Relaxed structures from a DFT study of interstitial H near the interface of HfO2/SiO2 on Si(110)

They can include metastable forms and reference structures, such as a clean host or a free molecule. Learned potentials proposed many of the starting structures, and made any amorphous part.

A periodic cell (H5Hf34O130Si122, charge -1), relaxed in r2SCAN:
291
Lattice="10.8885 0 0 0 11.549 0 -0.6497 0.8591 35.8661" pbc="T T T"
Si 2.392 5.852 0.125
Si 6.711 7.974 0.248
Si 2.541 9.849 0.21
Si 6.754 3.964 0.346
Si 8.016 5.995 0.284
Si 1.163 7.906 0.304
Si 7.896 10.043 0.318
Si 1.231 0.223 0.518
Si 6.487 0.386 0.499
Si 8.1 2.05 0.488
Si 2.577 2.14 0.451
Si 1.096 3.945 0.514
Si 3.915 5.967 2.056
Si 5.299 7.912 2.17
Si 3.876 9.805 2.202
Si 5.346 4.073 2.269
Si 9.331 5.982 2.278
Si 10.719 7.917 2.279
Si 9.325 9.857 2.254
Si 5.176 0.21 2.384
Si 10.774 0.169 2.426
Si 9.438 2.097 2.392
Si 3.923 2.183 2.363
Si 10.693 4.059 2.43
Si 2.589 5.994 4.101
Si 6.635 0.192 4.23
Si 7.987 2.124 4.24
Si 6.657 4.077 4.221
Si 8.003 6.003 4.212
Si 1.186 7.899 4.205
Si 6.611 7.901 4.155
Si 2.568 9.801 4.189
Si 7.992 9.815 4.202
Si 1.242 0.191 4.293
Si 2.541 2.163 4.261
Si 1.203 4.095 4.295
Si 5.281 0.21 6.145
Si 5.286 4.072 6.133
Si 3.912 5.99 6.087
Si 9.356 6 6.142
Si 5.28 7.902 6.098
Si 3.933 9.824 6.124
Si 9.355 9.821 6.143
Si 10.721 0.203 6.156
Si 3.931 2.146 6.154
Si 9.364 2.14 6.169
Si 10.722 4.079 6.215
Si 10.741 7.905 6.153
Si 1.224 0.207 8.032
Si 6.607 7.905 8.038
Si 6.63 0.219 8.07
Si 2.574 2.144 8.077
Si 8.002 2.145 8.105
Si 1.209 4.065 8.14
Si 6.636 4.067 8.064
Si 2.581 5.979 8.067
Si 7.99 6 8.051
Si 1.228 7.919 8.07
Si 2.587 9.838 8.069
Si 7.976 9.824 8.072
Si 9.417 6.017 9.916
Si 10.7 11.745 9.878
Si 9.407 2.141 10.018
Si 3.891 2.155 10.032
Si 5.311 4.046 10.013
Si 3.915 5.952 10.039
Si -0.134 7.94 9.985
Si 5.249 7.906 9.969
Si 3.909 9.845 10.043
Si 9.35 9.835 9.992
Si 5.271 11.771 9.991
Si -0.157 4.092 10.079
Si 6.865 4.04 11.811
Si 8.091 6.023 11.808
Si 6.701 7.902 11.805
Si 1.12 11.749 11.769
Si 2.365 2.188 11.865
Si 1.238 7.896 11.905
Si 6.674 11.791 11.87
Si 8.122 2.074 11.994
Si 2.546 5.97 11.999
Si 8.037 9.843 11.966
Si 2.528 9.866 11.991
Si 1.029 4.095 12.144
Si 5.374 4.128 13.525
Si 5.162 0.466 13.626
Si 3.837 2.368 13.608
Si 5.401 8.039 13.722
Si -0.121 11.719 13.731
Si 4.078 6.041 13.809
Si 9.276 6.027 13.818
Si -0.075 7.814 13.827
Si 4.11 9.953 13.772
Si 9.477 9.709 13.89
Si 9.238 1.914 14.136
Si 10.429 4.02 14.168
O 1.26 11.83 14.682
H 5.883 0.719 14.876
H 8.271 6.238 14.898
O 6.365 8.372 15.007
O 3.292 2.812 15.133
O 5.64 3.982 15.19
O 0.837 7.844 15.226
O 3.508 5.501 15.289
O 8.751 9.355 15.334
O 8.253 1.501 15.412
O 3.88 9.749 15.398
O 0.208 4.276 15.676
Si 4.119 4.062 15.852
Si 7.272 9.26 16.016
O 6.858 10.833 16.156
Si 1.274 11.56 16.27
O 0.438 10.184 16.454
Si 0.941 8.65 16.622
Si 7.651 0.619 16.67
Si 3.473 9.94 16.934
O 0.549 1.224 16.98
O 2.717 11.379 16.959
Si -0.213 4.531 17.213
O 2.449 8.704 17.207
O 4.087 3.967 17.433
O 9.313 5.407 17.357
O 7.179 8.536 17.432
O 6.598 1.487 17.566
O 8.848 11.679 17.643
O 0.001 8.031 17.745
O 10.363 3.173 18.025
O 0.955 5.29 18.024
O 4.559 9.954 18.127
Si 0.509 1.995 18.383
Si 8.622 5.827 18.742
O 7.032 5.979 18.737
O 1.958 2.428 18.972
Si 6.578 1.906 19.148
O 9.001 7.397 19.18
Hf 6.888 8.036 19.329
Si 10.515 8.019 19.301
O 7.317 3.298 19.368
Hf 3.699 3.813 19.363
Hf 9.2 11.17 19.512
O -0.032 1.052 19.62
Si 1.191 5.503 19.638
O 4.789 7.943 19.724
Si 4.288 9.53 19.697
O 5.055 2.125 19.772
O 2.777 5.562 19.797
O 7.815 9.724 19.911
O 7.366 0.734 20
O 10.456 9.465 20.025
O 9.02 5.07 20.117
O 0.561 6.954 20.067
O 2.791 9.841 20.161
O 0.528 4.316 20.512
O 5.03 4.917 20.544
O 5.36 10.17 20.719
Hf 7.012 4.695 20.777
Hf 1.616 1.577 21.066
O 3.01 3.047 21.126
O 6.771 6.879 21.125
Hf 4.62 6.758 21.54
O 9.139 11.351 21.537
Hf 6.992 10.931 21.653
O 3.165 0.563 21.767
Hf 4.605 2.194 21.966
Hf 10.069 4.729 21.983
O 0.74 11.284 22.021
O 6.395 3.143 22.08
O 3.213 8.065 22.148
Hf 2.464 10.081 22.147
O 9.533 7.484 22.17
Hf 9.999 9.473 22.291
O 8.056 5.109 22.539
O 7.838 9.389 22.625
O 5.597 12.085 22.594
O 0.998 2.251 22.811
O 9.427 2.951 22.794
O 3.473 5.639 22.836
O 0.593 5.589 22.942
O 0.966 8.794 22.916
Hf 10.144 0.937 23.223
Hf 7.873 7.202 23.175
O 5.716 7.402 23.238
Hf 1.808 7.01 23.484
O 8.129 0.903 23.686
O 3.77 2.921 23.736
Hf 7.55 2.938 23.798
O 3.683 10.098 23.789
O 9.937 10.566 23.977
O 6.02 4.583 24.519
O 6.157 10.199 24.515
Hf 4.855 11.762 24.52
Hf 4.057 4.854 24.566
Hf 4.798 8.563 24.592
Hf 1.871 2.379 24.738
O 6.047 1.852 24.828
O 8.596 6.051 24.816
O 8.631 8.464 24.84
O 3.331 7.145 24.903
O 0.137 1.293 25.001
Hf 8.144 10.448 25.094
O 3.044 0.821 25.224
O 2.094 4.344 25.261
O 0.647 6.788 25.34
O 7.947 3.338 25.754
O 5.947 6.992 25.986
Hf 7.198 5.327 26.12
Hf 9.75 7.323 26.078
O 8.901 11.845 26.296
H -0.2 9.1 26.365
O 4.581 9.217 26.546
O 5.155 11.753 26.568
O 3.922 5.385 26.658
Hf 6.432 2.212 26.78
Hf 1.723 5.709 26.83
O 1.599 2.087 26.862
O 7.419 9.818 26.917
Hf -0.173 12.043 26.971
O 4.404 2.51 27.247
O 1.701 10.852 27.301
Hf 3.189 0.76 27.387
O 8.544 6.227 27.412
Hf 4.52 7.338 27.399
O 6.291 4.11 27.533
O 0.11 4.64 27.542
O 2.485 7.55 27.561
Hf 5.832 10.26 27.857
O -0.082 7.287 27.984
Hf 1.062 9.009 28.101
O 6.794 1.104 28.41
O -0.504 1.755 28.393
Hf 4.383 4.176 28.402
O 2.431 4.544 28.466
O 10.354 10.459 28.452
Hf 0.995 3.015 28.639
O 5.429 8.53 28.864
Hf 9.778 5.657 28.976
O 4.942 6.063 28.983
O 4.238 11.386 28.979
O 2.56 1.784 29.256
O 8.241 4.583 29.694
Si 9.589 10.574 29.873
O 8.06 11.102 29.879
Si 7.281 0.973 29.955
O 1.676 8.941 29.973
O 0.183 4.283 30.12
O 4.654 3.257 30.289
O 9.464 9.075 30.373
Hf 4.05 1.087 30.529
O 8.27 2.124 30.473
Hf 5.385 7.247 30.557
O 9.724 6.629 30.721
O 5.981 0.857 30.892
O -0.39 11.479 30.853
Si 8.147 3.658 30.998
O 7.252 7.624 30.955
Si 8.823 7.864 31.203
O 3.951 8.368 31.262
Si 2.35 8.467 31.367
O 4.906 5.59 31.642
O 0.472 2.281 31.686
Si 0.038 3.851 31.685
Si 5.194 4.025 31.665
O 6.781 3.798 31.845
O 1.773 7.015 31.837
Si -0.193 0.866 32.132
O 9.359 3.953 32.064
O 3.256 11.757 32.101
O 1.977 9.469 32.586
O 1.053 4.653 32.658
O 4.401 3.143 32.804
O 8.936 8.31 32.765
O 9.278 1.084 32.893
Si 1.273 6.199 33.122
Si 2.265 10.967 33.1
O 0.839 11.726 33.157
O -0.173 6.651 33.663
Si 9.566 7.679 34.082
Si 4.342 3.083 34.421
O 2.269 6.41 34.421
Si 8.951 1.159 34.464
O 2.759 10.862 34.664
O 8.117 2.494 34.88
O 2.801 3.087 34.914
O 8.438 6.858 34.906
H 5.153 8.796 34.928
O 8.18 11.336 34.885
O 5.02 1.71 34.986
O 5.101 4.427 34.952
O 10.223 8.845 35.002
O -0.531 1.296 35.216
H -0.51 4.616 35.253

A periodic cell (H5Hf34O130Si122, charge -1), relaxed in r2SCAN:
291
Lattice="10.8885 0 0 0 11.549 0 -0.6497 0.8591 35.8661" pbc="T T T"
Si 2.368 5.845 0.122
Si 2.517 9.827 0.19
Si 7.99 5.997 0.261
Si 1.131 7.891 0.288
Si 6.686 7.975 0.254
Si 7.876 10.038 0.341
Si 2.572 2.125 0.448
Si 6.728 3.965 0.35
Si 1.227 0.208 0.537
Si 6.467 0.378 0.525
Si 8.066 2.056 0.533
Si 1.086 3.925 0.508
Si 3.891 5.96 2.056
Si 5.276 7.904 2.172
Si 3.849 9.792 2.192
Si 5.323 4.07 2.27
Si 9.315 5.969 2.256
Si 10.7 7.904 2.269
Si 9.313 9.847 2.263
Si 5.147 0.196 2.396
Si 10.767 0.154 2.443
Si 9.431 2.086 2.41
Si 3.907 2.176 2.365
Si 10.683 4.049 2.426
Si 2.572 5.983 4.101
Si 6.597 7.887 4.149
Si 6.619 0.179 4.233
Si 7.972 2.111 4.247
Si 6.643 4.066 4.217
Si 7.991 5.99 4.197
Si 1.167 7.886 4.197
Si 2.55 9.787 4.184
Si 7.977 9.802 4.205
Si 1.231 0.178 4.306
Si 2.525 2.153 4.261
Si 1.188 4.085 4.294
Si 5.267 0.195 6.146
Si 5.274 4.059 6.13
Si 3.899 5.975 6.085
Si 9.342 5.985 6.131
Si 5.269 7.887 6.092
Si 10.726 7.891 6.146
Si 3.921 9.807 6.117
Si 9.341 9.807 6.143
Si 10.707 0.189 6.161
Si 3.919 2.133 6.151
Si 9.35 2.126 6.173
Si 10.708 4.065 6.212
Si 7.979 5.983 8.043
Si 6.597 7.888 8.029
Si 1.214 11.74 8.032
Si 6.619 0.202 8.07
Si 2.564 2.128 8.074
Si 7.989 2.129 8.105
Si 1.198 4.048 8.135
Si 6.625 4.051 8.06
Si 2.57 5.962 8.064
Si 1.217 7.901 8.06
Si 2.575 9.82 8.062
Si 7.964 9.807 8.069
Si 9.407 5.996 9.908
Si 10.689 11.728 9.874
Si 3.883 2.138 10.028
Si 9.396 2.123 10.016
Si 5.303 4.028 10.009
Si 3.908 5.932 10.034
Si -0.145 7.919 9.973
Si 5.24 7.886 9.956
Si 3.901 9.827 10.034
Si 9.341 9.816 9.985
Si 5.262 11.754 9.991
Si -0.167 4.072 10.072
Si 6.853 4.021 11.81
Si 8.088 5.999 11.805
Si 6.699 7.877 11.782
Si 1.112 11.733 11.761
Si 2.36 2.17 11.86
Si 1.236 7.869 11.884
Si 6.664 11.771 11.872
Si 8.111 2.057 11.991
Si 2.543 5.944 11.996
Si 2.514 9.845 11.976
Si 8.03 9.824 11.958
Si 1.022 4.074 12.134
Si 5.367 4.1 13.53
Si 5.146 0.438 13.627
Si 3.826 2.344 13.609
Si 5.392 8.011 13.689
Si -0.126 11.714 13.723
Si 4.072 6.011 13.813
Si 9.278 6.008 13.815
Si -0.071 7.793 13.804
Si 4.098 9.92 13.751
Si 9.489 9.692 13.866
Si 9.226 1.901 14.129
Si 10.436 4 14.163
O 1.251 11.854 14.674
H 5.852 0.681 14.886
H 8.275 6.224 14.895
O 6.378 8.354 14.952
O 3.283 2.789 15.134
O 5.634 3.951 15.195
O 0.85 7.827 15.197
O 3.51 5.476 15.299
O 8.772 9.322 15.31
O 8.239 1.484 15.402
O 3.87 9.689 15.375
O 0.246 4.245 15.659
Si 4.114 4.032 15.861
Si 7.287 9.225 15.968
O 6.876 10.793 16.127
Si 1.283 11.553 16.256
O 0.449 10.173 16.413
Si 0.939 8.638 16.591
Si 7.649 0.586 16.653
Si 3.472 9.91 16.909
O 2.736 11.358 16.92
O 0.564 1.193 17.009
Si -0.148 4.516 17.2
O 2.436 8.687 17.203
O 9.383 5.402 17.335
O 4.079 3.921 17.443
O 7.184 8.473 17.368
O 6.569 1.415 17.551
O 8.854 11.669 17.628
O -0.025 8.028 17.7
O 10.417 3.172 18.03
O 1.036 5.276 17.993
O 4.563 9.923 18.096
Si 0.526 1.97 18.408
Si 8.649 5.798 18.705
O 7.059 5.935 18.665
O 1.979 2.376 19.005
Si 6.569 1.838 19.132
O 9.01 7.367 19.168
O 7.337 3.224 19.312
Hf 6.891 7.993 19.251
Si 10.519 8.009 19.262
Hf 3.709 3.741 19.381
Hf 9.201 11.155 19.498
O -0.036 1.035 19.64
Si 1.251 5.516 19.608
O 4.802 7.916 19.683
Si 4.285 9.501 19.667
O 5.064 2.071 19.779
O 2.834 5.551 19.814
O 7.801 9.695 19.812
O 7.366 0.68 19.992
O 0.599 6.964 20.011
O 10.448 9.445 20
O 9.029 5.032 20.076
O 2.801 9.842 20.147
O 0.568 4.342 20.479
O 5.057 4.862 20.503
Hf 7.028 4.606 20.714
O 5.354 10.139 20.691
Hf 1.653 1.5 21.093
O 6.785 6.794 21.054
O 3.057 2.978 21.155
Hf 4.587 6.694 21.477
O 9.129 11.297 21.535
Hf 7.002 10.826 21.613
O 3.218 12.051 21.789
Hf 10.131 4.795 21.942
Hf 4.638 2.118 22.034
O 6.417 3.093 22.046
O 3.17 8.015 22.038
O 0.769 11.219 22.012
O 9.623 7.395 22.178
Hf 2.54 10.04 22.161
Hf 10.036 9.446 22.272
O 8.056 5.047 22.494
O 7.849 9.207 22.467
O 5.682 11.992 22.627
O 1.07 2.163 22.846
O 9.561 3.028 22.769
O 3.489 5.619 22.822
O 0.688 5.566 22.923
Hf 7.82 7.128 22.944
O 1.002 8.812 22.961
O 5.699 7.407 23.15
Hf 10.152 0.931 23.246
Hf 1.856 7.02 23.464
O 8.227 1.104 23.679
O 3.769 2.923 23.741
Hf 7.631 3.017 23.739
O 3.881 10.043 23.754
O 9.813 10.503 23.941
O 5.99 4.671 24.482
Hf 4.023 4.843 24.569
Hf 4.951 8.515 24.634
Hf 5.079 11.674 24.603
O 8.511 6.238 24.726
O 6.426 10.124 24.67
O 6.065 1.898 24.769
Hf 1.945 2.306 24.763
H 8.595 8.41 24.764
O 3.397 7.18 24.852
O 0.2 1.177 25.014
O 3.212 0.775 25.252
O 2.082 4.284 25.299
O 0.672 6.79 25.291
Hf 8.409 10.271 25.523
O 7.952 3.452 25.713
O 5.928 7.083 26
Hf 9.778 7.343 26.015
Hf 7.168 5.405 26.06
O 10.234 9.258 26.379
O 8.899 11.923 26.415
O 4.597 9.272 26.588
Hf 6.451 2.315 26.738
O 3.877 5.437 26.657
O 5.37 11.803 26.66
O 1.626 2.013 26.883
Hf 1.663 5.72 26.85
Hf -0.099 12.046 27.029
O 4.392 2.545 27.187
O 7.493 9.629 27.179
O 8.565 6.238 27.34
O 1.743 10.84 27.316
Hf 3.273 0.753 27.395
O 6.222 4.239 27.446
Hf 4.446 7.354 27.425
O 0.099 4.543 27.52
O 2.458 7.615 27.512
O 0.023 7.13 27.861
Hf 5.819 10.187 27.935
Hf 0.941 9.035 28.026
Hf 4.366 4.182 28.39
O 6.844 1.621 28.527
O -0.454 1.749 28.458
O 2.42 4.57 28.473
O -0.482 10.552 28.561
Hf 1.025 3.015 28.665
Hf 9.757 5.614 28.912
O 5.341 8.514 28.93
O 4.861 6.072 29.015
O 4.333 11.409 29.008
O 2.631 1.794 29.249
O 8.231 4.564 29.674
O 8.003 11.268 29.705
O 1.54 8.903 29.91
Si 9.487 10.632 29.878
Si 7.298 1.154 29.987
O 0.188 4.313 30.112
O 4.652 3.294 30.295
O 9.163 9.131 30.273
Hf 4.089 1.121 30.562
O 9.672 6.703 30.576
Hf 5.274 7.23 30.613
O 8.34 2.17 30.663
O 6.014 0.934 30.936
Si 8.153 3.736 31.046
O 7.152 7.536 31.042
O -0.534 11.425 30.979
Si 8.727 7.865 31.148
O 3.831 8.389 31.244
Si 2.227 8.492 31.318
O 0.398 2.3 31.644
Si 0.032 3.888 31.676
Si 5.165 4.049 31.683
O 4.778 5.593 31.703
O 1.671 7.049 31.836
O 6.766 3.917 31.852
O 9.37 4.097 32.086
O 3.252 11.767 32.099
Si -0.253 0.902 32.166
O 1.85 9.537 32.501
O 1.082 4.648 32.646
O 8.98 8.303 32.697
O 4.417 3.102 32.803
O 9.251 1.151 32.959
Si 1.244 6.2 33.122
Si 2.222 10.995 33.074
O 0.836 11.822 33.174
O -0.217 6.592 33.676
Si 9.541 7.664 34.041
Si 4.338 3.057 34.423
O 2.246 6.428 34.413
Si 8.918 1.179 34.52
O 2.72 10.823 34.633
O 8.371 6.885 34.849
O 8.08 2.512 34.924
O 2.794 3.066 34.909
O 5.092 4.406 34.949
H 5.133 8.81 34.931
O 8.151 11.344 34.907
O 5.011 1.688 35
O 10.204 8.82 34.972
O -0.57 1.303 35.278
H -0.528 4.589 35.256

A periodic cell (H5Hf34O130Si122, charge +1), relaxed in r2SCAN:
291
Lattice="10.8885 0 0 0 11.549 0 -0.6497 0.8591 35.8661" pbc="T T T"
Si 2.368 5.852 0.179
Si 6.703 7.992 0.248
Si 2.516 9.868 0.249
Si 6.732 3.974 0.329
Si 7.998 6.007 0.26
Si 1.148 7.911 0.283
Si 7.902 10.054 0.339
Si 6.488 0.386 0.521
Si 2.584 2.146 0.472
Si 1.084 3.938 0.545
Si 1.231 0.239 0.582
Si 8.078 2.074 0.551
Si 3.909 5.977 2.077
Si 5.298 7.918 2.175
Si 3.876 9.805 2.213
Si 5.337 4.084 2.261
Si 9.314 5.988 2.26
Si 10.702 7.924 2.26
Si 9.313 9.863 2.271
Si 5.166 0.215 2.395
Si 9.41 2.115 2.445
Si 3.924 2.194 2.377
Si 10.74 0.187 2.453
Si 10.673 4.066 2.451
Si 2.577 6.002 4.112
Si 6.622 0.195 4.244
Si 6.644 4.088 4.221
Si 7.996 6.008 4.206
Si 1.172 7.904 4.192
Si 6.604 7.903 4.159
Si 2.553 9.806 4.189
Si 7.979 9.819 4.214
Si 1.233 0.199 4.3
Si 7.961 2.132 4.277
Si 2.53 2.172 4.266
Si 1.194 4.103 4.306
Si 5.272 4.08 6.133
Si 3.9 5.995 6.094
Si 9.35 6.003 6.138
Si 5.268 7.906 6.096
Si 10.73 7.909 6.142
Si 3.92 9.826 6.124
Si 9.348 9.825 6.145
Si 5.264 0.211 6.154
Si 10.712 0.207 6.161
Si 9.356 2.144 6.187
Si 3.922 2.151 6.158
Si 10.712 4.083 6.222
Si 1.218 0.21 8.033
Si 7.981 6 8.046
Si 6.602 7.906 8.029
Si 6.621 0.22 8.075
Si 2.565 2.147 8.081
Si 7.989 2.147 8.112
Si 1.201 4.067 8.145
Si 6.628 4.069 8.062
Si 2.569 5.981 8.07
Si 1.218 7.919 8.06
Si 2.575 9.838 8.068
Si 7.966 9.826 8.068
Si 9.405 6.013 9.916
Si 10.69 11.748 9.874
Si 9.396 2.142 10.018
Si 3.888 2.157 10.032
Si 5.304 4.046 10.011
Si 3.912 5.95 10.035
Si -0.149 7.936 9.97
Si 5.243 7.903 9.955
Si 3.907 9.844 10.035
Si 9.343 9.836 9.982
Si 5.263 11.773 9.997
Si -0.169 4.09 10.078
Si 6.847 4.04 11.822
Si 8.085 6.013 11.815
Si 6.7 7.895 11.784
Si 1.122 11.754 11.754
Si 2.369 2.19 11.868
Si 1.239 7.886 11.875
Si 8.025 9.845 11.949
Si 6.662 11.793 11.883
Si 8.109 2.079 11.99
Si 2.542 5.96 11.992
Si 2.514 9.862 11.97
Si 1.028 4.091 12.137
Si 5.14 0.448 13.64
Si 3.825 2.358 13.629
Si 5.366 4.115 13.55
Si 5.376 8.022 13.677
Si -0.116 11.731 13.711
Si 4.061 6.026 13.808
Si 9.281 6.019 13.823
Si -0.08 7.808 13.781
Si 9.491 9.713 13.84
Si 4.083 9.932 13.751
Si 9.241 1.923 14.111
Si 10.457 4.021 14.171
O 1.258 11.869 14.682
H 5.837 0.691 14.907
H 8.296 6.239 14.921
O 6.354 8.353 14.961
O 3.278 2.803 15.165
O 5.626 3.983 15.229
O 0.829 7.844 15.193
O 3.491 5.506 15.308
O 8.768 9.352 15.296
O 8.239 1.488 15.384
O 3.826 9.697 15.381
O 0.277 4.265 15.684
Si 4.096 4.066 15.858
Si 7.285 9.229 15.932
O 6.858 10.785 16.154
Si 1.271 11.566 16.255
O 0.419 10.199 16.425
Si 7.617 0.605 16.608
Si 0.899 8.659 16.572
Si 3.432 9.903 16.909
O 0.537 1.204 17.014
O 2.707 11.358 16.965
Si -0.092 4.54 17.219
O 2.385 8.69 17.221
O 7.203 8.458 17.344
O 9.453 5.441 17.396
O 6.525 1.443 17.498
O 4.039 3.978 17.459
O 8.8 11.723 17.644
O -0.098 8.061 17.674
O 1.111 5.273 18.041
O 10.429 3.214 18.07
O 4.528 9.878 18.109
Si 0.484 1.966 18.407
Si 8.669 5.774 18.743
O 7.075 5.883 18.671
O 1.934 2.372 19.037
Si 6.515 1.829 19.071
O 8.984 7.354 19.215
Hf 6.87 7.943 19.169
Si 10.475 8.045 19.23
O 7.306 3.191 19.327
Hf 3.628 3.777 19.355
Hf 9.105 11.181 19.486
O -0.087 1.036 19.65
Si 1.274 5.614 19.639
O 4.995 2.087 19.704
O 4.81 7.887 19.716
Si 4.221 9.448 19.659
O 7.686 9.683 19.806
O 2.856 5.636 19.919
O 7.228 0.642 19.967
O 0.61 7.06 19.991
O 10.349 9.469 19.997
O 9.014 5.014 20.135
O 2.716 9.712 20.128
O 0.592 4.465 20.544
O 5.034 4.787 20.526
Hf 7.024 4.563 20.726
O 5.197 10.143 20.752
Hf 1.617 1.497 21.06
O 6.724 6.696 21.056
O 3 2.987 21.177
Hf 4.561 6.631 21.469
O 9.012 11.347 21.53
Hf 6.906 10.733 21.578
O 3.187 12.006 21.62
Hf 4.633 2.031 21.837
O 6.394 3.077 22.048
Hf 10.151 4.842 21.995
O 0.712 11.18 22.009
O 3.154 7.956 22.073
Hf 2.514 10.007 22.121
O 9.611 7.317 22.155
Hf 10.02 9.384 22.214
O 7.849 9.12 22.392
O 8.095 5.04 22.616
O 5.724 12.055 22.632
O 9.503 2.94 22.657
O 1.04 2.071 22.885
Hf 7.749 7.138 22.876
O 3.55 5.582 23.038
O 0.973 8.783 22.957
O 0.659 5.559 23.097
O 5.645 7.483 23.102
Hf 10.114 0.896 23.15
Hf 1.906 7.024 23.513
O 3.799 2.576 23.718
Hf 7.637 3.096 23.704
O 3.872 10.18 23.667
O 9.591 10.48 23.815
O 8.259 1.086 23.984
O 6.089 4.758 24.354
O 6.413 10.216 24.433
Hf 4.134 4.451 24.527
Hf 4.902 8.64 24.549
Hf 5.104 11.86 24.599
Hf 1.883 2.06 24.791
O 6.096 2.117 24.85
O 8.314 7.088 24.9
O 0.126 0.953 25.001
O 3.27 7.578 24.97
O 2.061 4.031 25.239
Hf 8.215 10.87 25.315
O 3.23 0.622 25.408
O 0.791 6.862 25.409
O 8.17 3.66 25.588
H 1.194 7.623 25.852
Hf 7.154 5.485 26.007
O 5.824 7.091 25.96
O 9.896 9.869 26.154
O 3.864 5.326 26.449
O 6.071 11.737 26.472
O 8.652 0.808 26.605
Hf 9.03 8.081 26.573
O 4.6 9.39 26.563
Hf 6.961 2.187 26.705
Hf 1.726 5.392 26.765
O 1.472 1.874 26.915
O 7.534 9.397 26.906
Hf -0.193 11.895 27.051
O 4.349 2.321 27.202
O 6.252 4.162 27.206
Hf 4.337 7.327 27.291
O 1.645 10.726 27.427
Hf 3.129 0.713 27.503
O 8.329 6.315 27.49
O 0.081 4.628 27.615
O 2.282 7.391 27.614
Hf 5.884 10.135 27.882
O -0.419 7.622 27.955
Hf 4.501 3.985 28.287
O 2.496 4.245 28.305
Hf 1.036 8.985 28.324
O -0.48 1.619 28.518
O 10.299 10.386 28.611
O 6.642 1.967 28.656
Hf 0.945 2.908 28.818
O 4.793 5.995 28.815
O 5.38 8.431 28.801
Hf 9.699 5.704 28.935
O 4.431 11.37 28.88
O 2.498 1.593 29.328
O 7.866 11.353 29.358
O 8.269 4.549 29.666
Si 9.263 10.605 29.83
Si 7.215 1.207 29.94
O 0.2 4.376 30.127
O 1.641 8.914 30.13
O 4.578 3.17 30.258
O 8.692 9.189 30.274
Hf 5.264 7.093 30.489
Hf 4.107 1.035 30.567
O 8.324 2.128 30.648
O 9.679 6.825 30.559
O 6.02 0.823 30.947
O 10.072 11.405 30.948
Si 8.137 3.699 31.033
O 7.104 7.296 31.069
Si 8.611 7.856 31.184
O 3.953 8.322 31.245
O 0.333 2.269 31.471
O 4.684 5.494 31.546
Si 2.372 8.405 31.501
Si 5.1 3.964 31.637
Si 0.008 3.875 31.677
O 6.71 3.872 31.759
O 1.797 6.946 31.894
Si -0.331 0.879 32.083
O 9.342 4.077 32.07
O 3.283 11.685 32.078
O 1.053 4.579 32.682
O 8.924 8.32 32.698
O 2.03 9.423 32.698
O 4.388 3.052 32.788
O 0.816 11.723 32.948
O 9.263 1.226 32.964
Si 2.238 10.976 33.103
Si 1.248 6.134 33.174
O -0.233 6.603 33.578
Si 9.548 7.673 34.032
Si 4.342 3.047 34.43
Si 8.981 1.199 34.545
O 2.222 6.371 34.462
O 2.673 10.984 34.668
O 2.801 3.067 34.919
O 5.114 4.403 34.902
O 8.399 6.891 34.853
O -0.631 8.826 34.922
H 5.143 8.832 34.926
O 8.203 11.369 34.916
O 5.035 1.685 34.983
O 8.175 2.538 34.977
O -0.45 1.262 35.195
H -0.503 4.633 35.263
